Relaxed surfaces of Mg2IrInTeO8 (C2)

Miller indices refer to the conventional cell with roughly a = 9.6 Å, b = 6.2 Å, c = 5.4 Å, beta = 98.5°. A slab's termination, or an adsorbate's site, needn't be the most stable one. Unless it was free, the lattice is the bulk crystal's, which may come from another functional.

A (100) slab (3 In, 3 Ir, 6 Mg, 24 O and 3 Te atoms), relaxed in r2SCAN:
39
Lattice="5.3637 0 0 0 6.1656 0 0 0 27.701" pbc="T T F"
Mg 1.985 6.142 7.825
O 3.906 0.16 8.015
O 0.962 1.621 7.997
O 3.769 2.953 8.117
O 1.115 4.484 8.057
Te 4.718 1.528 9.108
Ir 2.012 3.022 9.116
In 4.698 4.642 9.157
O 0.268 2.938 10.149
O 0.198 0.171 10.165
O 3.078 1.588 10.245
O 2.898 4.476 10.3
Mg 1.959 6.157 11.131
Mg 2.712 3.071 11.858
O 1.79 1.366 12.664
O 1.611 4.722 12.687
O 4.498 3.248 12.816
O 4.434 6.035 12.849
In 0 1.577 13.85
Te 0 4.595 13.85
Ir 2.682 6.106 13.85
O 0.866 3.248 14.885
O 0.93 6.035 14.852
O 3.574 1.366 15.037
O 3.753 4.722 15.014
Mg 2.651 3.071 15.843
Mg 3.405 6.157 16.57
O 2.465 4.476 17.401
O 5.165 0.171 17.536
O 2.286 1.588 17.456
O 5.096 2.938 17.552
In 0.666 4.642 18.544
Te 0.646 1.528 18.593
Ir 3.352 3.022 18.585
O 1.595 2.953 19.584
O 4.248 4.484 19.644
O 1.458 0.16 19.686
O 4.402 1.621 19.704
Mg 3.378 6.142 19.876

A (111) slab (3 In, 3 Ir, 6 Mg, 24 O and 3 Te atoms), relaxed in r2SCAN with the first 15 atoms held:
39
Lattice="5.684 0 0 2.683 7.7192 0 0 0 24.7393" pbc="T T F"
O 2.466 4.821 10.449
O 4.366 2.866 10.73
Te 4.194 4.719 11.418
Mg 0.386 0.449 11.471
O 1.838 1.965 11.479
O 6.723 7.668 11.542
O 3.966 6.479 12.113
Ir 3.708 1.822 12.328
O 5.889 4.609 12.284
O 3.354 3.792 12.965
Mg 1.29 3.131 13.126
In 5.835 6.566 13.165
O 5.556 1.533 13.284
O 3.127 0.864 14.009
O 7.71 6.628 14.291
O 4.024 6.568 7.334
Te 0.941 0.822 7.7
O 3.547 3.903 8.104
O 6.932 5.742 8.143
Mg 5.484 4.346 8.166
O 6.377 2.637 8.465
O 2.626 0.838 8.598
Ir 3.052 5.731 8.728
O 5.684 0.058 9.252
In 2.501 2.774 9.549
Mg 6.33 7.103 9.556
O 4.914 5.515 9.787
O 5.194 5.597 14.91
Te 4.796 0.745 15.041
O 1.74 3.684 15.076
Mg 3.732 4.186 15.054
O 4.549 2.483 15.783
Ir 7.023 5.525 15.867
O 0.795 0.717 16.031
Mg 4.529 6.776 16.345
O 6.528 7.467 16.44
O 3.146 5.431 16.551
In 6.503 2.724 16.707
O 6.25 4.618 17.376
